Relaxed surfaces of Sc9Mg3O2 (P-3m1)

Miller indices refer to the conventional cell with roughly a = 6.4 Å, c = 7.9 Å. A slab's termination, or an adsorbate's site, needn't be the most stable one. Unless it was free, the lattice is the bulk crystal's, which may come from another functional.

A (10-11) slab (9 Mg, 6 O and 27 Sc atoms), relaxed in r2SCAN with the first 14 atoms held:
42
Lattice="6.3981 0 0 3.199 9.5986 0 0 0 26.3038" pbc="T T F"
Mg 3.199 3.202 12.03
Sc 6.398 3.202 12.03
Sc 3.199 6.382 11.974
Mg 6.398 6.417 12.041
Mg 3.199 9.585 12.019
Sc 3.199 0.022 12.086
O 3.199 0.054 14.329
Sc 1.6 1.602 14.293
Sc 4.799 1.602 14.293
O 6.398 3.15 14.256
Sc 4.828 4.752 14.279
Sc 7.968 4.752 14.279
Sc 4.828 8.051 14.307
Sc 7.968 8.051 14.307
Mg 6.398 0.008 7.636
Mg 3.199 3.188 7.613
Sc 3.199 6.392 7.619
Mg 6.398 6.396 7.602
Sc 6.398 9.591 7.563
Sc 6.398 3.204 7.654
Sc 4.776 7.959 9.741
Sc 8.02 7.959 9.741
Sc 1.574 1.632 9.76
Sc 4.824 1.632 9.76
O 6.398 3.243 9.815
Sc 4.799 4.801 9.75
Sc 7.997 4.801 9.75
O 3.199 6.356 9.76
Sc 6.398 3.185 16.546
Sc 6.398 9.589 16.536
Mg 6.398 0.011 16.575
Mg 3.199 3.218 16.604
Sc 3.199 6.434 16.57
Mg 6.398 6.38 16.561
Sc 1.638 1.517 18.796
Sc 4.76 1.517 18.796
Sc 1.642 4.907 18.815
Sc 4.756 4.907 18.815
O 3.199 6.486 18.834
Sc 4.794 7.996 18.822
Sc 8.002 7.996 18.822
O 6.398 9.516 18.754

A (0001) slab (6 Mg, 4 O and 18 Sc atoms), relaxed in r2SCAN with the first 9 atoms held:
28
Lattice="6.3981 0 0 -3.199 5.5409 0 0 0 29.2543" pbc="T T F"
Mg 0 3.694 13.899
Sc 1.629 0.941 13.966
Sc 4.769 0.941 13.966
Sc 3.199 3.66 13.966
O 3.199 1.847 15.288
Mg 0 0 16.531
Sc 3.199 0 16.531
Sc -1.6 2.77 16.531
Sc 1.6 2.77 16.531
O 3.199 1.847 7.928
Mg 0 0 8.721
Sc -1.599 2.771 8.657
Sc 1.599 2.771 8.657
Sc 0 5.54 8.657
O 0 3.694 9.953
Sc 0 1.878 11.228
Sc -1.573 4.602 11.228
Sc 1.573 4.602 11.228
Mg 3.199 1.847 11.345
O 0 3.694 17.768
Sc 0 1.883 19.12
Sc -1.568 4.599 19.12
Sc 1.568 4.599 19.12
Mg 3.199 1.847 19.181
Mg 0 3.694 21.726
Sc 1.615 0.933 21.807
Sc 4.783 0.933 21.807
Sc 3.199 3.676 21.807

A (01-11) slab (18 Mg, 12 O and 54 Sc atoms), relaxed in r2SCAN:
84
Lattice="6.3981 0 0 0 19.1973 0 0 0 28.4734" pbc="T T F"
Mg 0 0.181 7.538
Sc 3.199 0.345 7.598
Sc 1.632 16.726 8.066
Sc 4.766 16.726 8.066
Sc 1.658 7.175 8.348
Sc 4.741 7.175 8.348
O 3.199 2.165 8.588
O 0 11.769 8.682
Sc 3.199 4.296 8.77
Mg 3.199 13.902 8.812
Mg 0 4.448 8.902
Sc 0 13.74 8.857
Sc 1.61 10.956 9.552
Sc 4.788 10.956 9.552
Sc 1.572 1.784 9.872
Sc 4.826 1.784 9.872
Mg 3.199 18.186 10.443
Sc 0 18.308 10.377
Mg 0 8.449 10.589
Sc 3.199 8.439 10.728
O 3.199 10.607 11.126
Sc 1.629 15.465 11.101
Sc 4.769 15.465 11.101
O 0 1.177 11.304
Sc 1.575 5.722 11.256
Sc 4.823 5.722 11.256
Sc 3.199 12.774 11.701
Mg 0 12.77 11.869
Mg 3.199 3.225 12.118
Sc 0 3.205 12.186
O 3.199 14.857 12.629
Sc 1.585 0.542 12.732
Sc 4.813 0.542 12.732
Sc 1.616 10.216 12.679
Sc 4.782 10.216 12.679
O 0 5.301 12.862
Sc 3.199 16.955 13.418
Mg 0 17.059 13.368
Sc 0 7.42 13.465
Mg 3.199 7.45 13.573
Sc 1.599 14.33 14.098
Sc 4.799 14.33 14.098
Sc 1.599 4.864 14.376
Sc 4.799 4.864 14.376
Mg 3.199 11.744 14.901
Sc 0 11.774 15.008
Mg 0 2.136 15.105
Sc 3.199 2.239 15.055
O 0 13.894 15.611
Sc 1.585 18.652 15.742
Sc 4.813 18.652 15.742
O 3.199 4.338 15.844
Sc 1.616 8.979 15.794
Sc 4.782 8.979 15.794
Sc 0 15.989 16.287
Mg 3.199 15.97 16.355
Mg 0 6.424 16.604
Sc 3.199 6.42 16.772
Sc 1.575 13.472 17.218
Sc 4.823 13.472 17.218
O 0 18.017 17.17
O 3.199 8.587 17.348
Sc 1.629 3.73 17.372
Sc 4.769 3.73 17.372
Sc 3.199 10.755 17.746
Mg 0 10.745 17.885
Mg 3.199 1.009 18.03
Sc 0 0.886 18.096
Sc 1.572 17.411 18.601
Sc 4.826 17.411 18.601
Sc 1.61 8.238 18.922
Sc 4.788 8.238 18.922
Sc 0 5.454 19.616
Mg 0 14.746 19.572
Mg 3.199 5.292 19.661
Sc 3.199 14.898 19.704
O 0 7.426 19.791
O 3.199 17.029 19.885
Sc 1.658 12.02 20.126
Sc 4.741 12.02 20.126
Sc 1.632 2.469 20.408
Sc 4.766 2.469 20.408
Sc 3.199 18.849 20.875
Mg 0 19.013 20.936

A (02-21) slab (12 Mg, 8 O and 36 Sc atoms), relaxed in r2SCAN:
56
Lattice="6.3981 0 0 -3.199 16.6262 0 0 0 25.306" pbc="T T F"
O 3.199 1.817 7.97
Sc 1.586 0.889 8.7
Sc 4.812 0.889 8.7
Mg 0 3.728 8.737
Sc 3.199 3.667 8.658
Sc 1.574 6.544 8.688
Sc 4.824 6.544 8.688
Sc 0 9.311 8.714
Mg 3.199 9.274 8.735
Sc 3.199 14.814 8.669
Sc -1.552 11.972 8.772
Sc 1.552 11.972 8.772
Mg 0 14.727 8.772
O 0 0.002 10.051
O 0 11.049 10.154
Sc 0 1.841 11.301
Mg 3.199 1.851 11.348
Sc 1.575 4.586 11.332
Sc 4.823 4.586 11.332
Mg 0 7.385 11.335
Sc 3.199 7.44 11.345
Mg 3.199 12.941 11.326
Sc -1.626 15.721 11.283
Sc 1.626 15.721 11.283
Sc -1.601 10.162 11.359
Sc 1.601 10.162 11.359
Sc 0 12.876 11.359
O 3.199 9.285 12.642
O 0 3.644 12.664
Sc 3.199 0.054 13.947
Sc 1.598 2.768 13.947
Sc 4.8 2.768 13.947
Sc 0 5.49 13.961
Mg 3.199 5.545 13.971
Sc 1.624 8.343 13.974
Sc 4.774 8.343 13.974
Mg 0 11.078 13.958
Sc 3.199 11.088 14.005
Sc -1.626 13.835 14.023
Sc 1.626 13.835 14.023
Mg 3.199 16.615 13.98
O 3.199 1.88 15.152
O 3.199 12.928 15.255
Sc 1.647 0.958 16.534
Sc 4.751 0.958 16.534
Mg 0 14.829 16.534
Sc 3.199 3.618 16.592
Mg 0 3.655 16.571
Sc 1.625 6.386 16.618
Sc 4.773 6.386 16.618
Mg 3.199 9.201 16.569
Sc 0 9.263 16.648
Sc -1.613 12.04 16.606
Sc 1.613 12.04 16.606
Sc 3.199 14.742 16.637
O 0 11.113 17.336
